Relaxed surfaces of La2O3 (Ia-3)

Miller indices refer to the conventional cell with roughly a = 11.3 Å. A slab's termination, or an adsorbate's site, needn't be the most stable one. Unless it was free, the lattice is the bulk crystal's, which may come from another functional.

A (111) slab (64 La and 96 O atoms), relaxed in r2SCAN:
160
Lattice="16.0927 0 0 8.0463 13.9367 0 0 0 27.6732" pbc="T T F"
O 16.099 2.252 7.97
O 9.993 12.805 7.97
O 22.186 12.816 7.97
O 4.105 2.133 8.275
O 12.193 2.488 8.275
O 7.841 9.315 8.275
O 7.865 2.382 8.449
O 10.098 5.62 8.449
O 6.176 5.935 8.449
O 13.909 5.61 8.475
O 20.373 9.24 8.475
O 13.997 13.023 8.475
La 0 0 8.692
La 12.395 0.173 8.806
La 1.998 3.116 8.806
La 10.069 3.241 8.767
La 5.819 3.596 8.767
La 8.251 7.099 8.767
La 9.746 10.648 8.806
La 7.967 0.074 9.002
La 14.303 3.342 9.004
La 12.045 6.863 9.002
La 4.127 7 9.002
La 22.139 10.716 9.004
La 11.835 13.815 9.004
La 15.779 6.79 9.227
La 18.415 10.27 9.227
La 14.083 10.813 9.227
O 17.912 7.916 9.455
O 13.993 8.403 9.455
O 16.374 11.554 9.455
O 10.168 0.851 9.68
O 3.7 4.705 9.68
O 10.272 8.38 9.68
O 16.436 4.602 9.825
O 11.86 11.338 9.825
O 19.982 11.933 9.825
O 14.143 1.005 10.029
O 1.845 1.186 10.029
O 8.151 11.746 10.029
O 6.167 3.482 11.1
O 9.994 3.6 11.1
O 7.978 6.855 11.1
O 7.739 0.058 11.328
O 12.173 6.673 11.328
O 4.228 7.206 11.328
O 13.946 3.743 11.478
O 21.971 10.206 11.478
O 12.361 13.924 11.478
O 15.829 7.015 11.562
O 18.196 10.201 11.562
O 14.254 10.657 11.562
La 9.837 1.289 12.003
La 4.244 4.773 12.003
La 18.085 7.817 12.023
La 10.058 7.875 12.003
La 13.819 8.303 12.023
La 16.373 11.754 12.023
La 8.046 4.646 12.174
La 16.073 4.596 12.201
La 20.169 11.621 12.201
La 12.037 11.656 12.201
La 2.231 1.008 12.362
La 5.994 1.427 12.37
La 14.104 1.428 12.362
La 11.86 4.477 12.37
La 6.286 8.032 12.37
La 7.804 11.501 12.362
O 16.313 2.285 12.802
O 9.915 12.603 12.802
O 22.05 12.985 12.802
O 18.24 5.558 12.948
O 11.786 9.298 12.948
O 18.252 13.017 12.948
O 11.855 2.094 13.031
O 3.932 2.623 13.031
O 8.352 9.22 13.031
O 8.121 2.468 13.291
O 6.123 5.67 13.291
O 9.895 5.799 13.291
O 14.244 8.137 14.383
O 18.016 8.267 14.383
O 16.018 11.469 14.383
O 15.787 4.717 14.642
O 20.207 11.314 14.642
O 12.284 11.843 14.642
O 5.887 0.92 14.725
O 12.353 4.639 14.725
O 5.899 8.378 14.725
O 2.089 0.951 14.871
O 14.224 1.333 14.871
O 7.826 11.652 14.871
La 16.336 2.436 15.312
La 17.853 5.904 15.303
La 12.279 9.46 15.303
La 10.035 12.508 15.312
La 18.145 12.509 15.303
La 21.908 12.929 15.312
La 3.97 2.315 15.472
La 12.102 2.28 15.472
La 8.067 9.341 15.472
La 16.093 9.291 15.499
La 7.766 2.183 15.65
La 10.32 5.634 15.65
La 6.054 6.12 15.65
La 14.081 6.062 15.67
La 19.895 9.164 15.67
La 14.302 12.648 15.67
O 9.885 3.279 16.111
O 5.943 3.736 16.111
O 8.31 6.921 16.111
O 11.778 0.012 16.196
O 2.168 3.731 16.196
O 10.193 10.193 16.196
O 19.911 6.731 16.345
O 11.966 7.264 16.345
O 16.4 13.878 16.345
O 16.161 7.082 16.573
O 14.145 10.337 16.573
O 17.972 10.455 16.573
O 15.988 2.191 17.644
O 22.294 12.751 17.644
O 9.996 12.932 17.644
O 4.157 2.003 17.848
O 12.279 2.599 17.848
O 7.703 9.335 17.848
O 13.867 5.557 17.993
O 20.439 9.231 17.993
O 13.971 13.085 17.993
O 7.765 2.383 18.218
O 10.146 5.534 18.218
O 6.227 6.02 18.218
La 10.056 3.124 18.446
La 5.724 3.666 18.446
La 8.36 7.147 18.446
La 12.304 0.122 18.669
La 2 3.221 18.669
La 20.012 6.936 18.671
La 12.094 7.074 18.671
La 9.836 10.595 18.669
La 16.172 13.863 18.671
La 14.393 3.289 18.867
La 15.888 6.838 18.906
La 18.32 10.34 18.906
La 14.07 10.695 18.906
La 22.141 10.821 18.867
La 11.744 13.764 18.867
La 0 0 18.981
O 10.142 0.914 19.198
O 3.767 4.696 19.198
O 17.963 8.002 19.224
O 10.23 8.327 19.198
O 14.041 8.316 19.224
O 16.274 11.555 19.224
O 16.298 4.621 19.398
O 11.946 11.448 19.398
O 20.034 11.804 19.398
O 1.953 1.12 19.703
O 14.146 1.131 19.703
O 8.04 11.685 19.703

A (110) slab (32 La and 48 O atoms), relaxed in r2SCAN with the first 33 atoms held:
80
Lattice="9.8547 0 0 -3.2849 9.2911 0 0 0 30.2538" pbc="T T F"
La 8.403 1.43 12.076
O 2.242 3.69 12.147
La 1.833 6.076 12.076
O 0.902 0.906 12.233
O 0.902 8.393 12.219
La 4.737 3.619 12.309
O 4.187 9.283 13.788
La 8.022 4.78 13.855
O -2.498 7.191 13.874
O 4.072 2.026 14.002
La 1.642 2.323 14.088
La 4.927 6.968 14.088
O -0.787 2.619 14.174
O 2.498 6.746 14.301
La 1.833 9.157 14.321
O 5.668 4.653 14.387
La 8.403 1.027 15.866
O 2.383 3.74 15.943
O 1.043 0.955 16.029
O -0.902 5.543 15.956
La 4.737 3.215 16.099
La -1.833 7.861 16.099
O 5.527 7.966 16.242
O 0.553 8.27 16.17
O 6.017 1.17 16.256
La 1.452 5.941 16.332
O 5.783 4.572 17.811
O 8.812 2.281 17.897
La 1.452 2.457 17.878
O 2.732 7.1 18.025
La 4.927 0 18.111
La -1.642 4.646 18.111
O 3.838 2.192 18.197
O 5.612 0.942 7.999
La 1.877 5.596 7.974
O 4.211 5.524 8.147
O 5.886 8.578 8.078
La 4.729 3.188 8.18
La -1.839 7.835 8.208
O 2.209 3.455 8.341
O -0.431 5.978 8.29
La 7.902 1.271 8.364
O 6.957 3.491 8.463
La 4.765 7.093 9.747
O -0.817 9.2 9.708
O 2.246 6.898 9.828
O -0.568 2.422 9.99
La -1.594 4.608 9.992
La 1.622 9.279 10.022
O 7.178 6.846 10.1
O 7.313 0.109 10.321
La 1.79 2.185 10.297
O 4.291 2.343 10.307
O 7.136 3.472 11.938
O 4.351 5.996 11.913
La -1.437 7.98 11.882
O -0.542 5.691 12.031
La 5.127 6.819 18.309
O -2.251 7.009 18.329
O 0.796 4.731 18.404
La 5.091 3.316 19.906
O 5.99 1.031 20.018
O 1.016 1.291 19.977
O 0.554 8.138 20.017
La 8.381 1.391 20.127
La 1.825 6.094 20.196
O 7.503 3.71 20.261
O 4.201 5.57 20.313
O 5.523 8.268 20.259
La -1.832 8.175 20.489
O 3.946 2.483 21.739
O 0.726 4.6 21.664
La 4.649 0.148 21.837
O 7.222 6.415 21.935
La 1.617 2.244 22.006
La 4.905 6.926 21.981
O 2.73 7.531 22.04
O 9.044 2.154 22.242
La -1.407 4.402 22.208
O 2.391 0.084 22.292
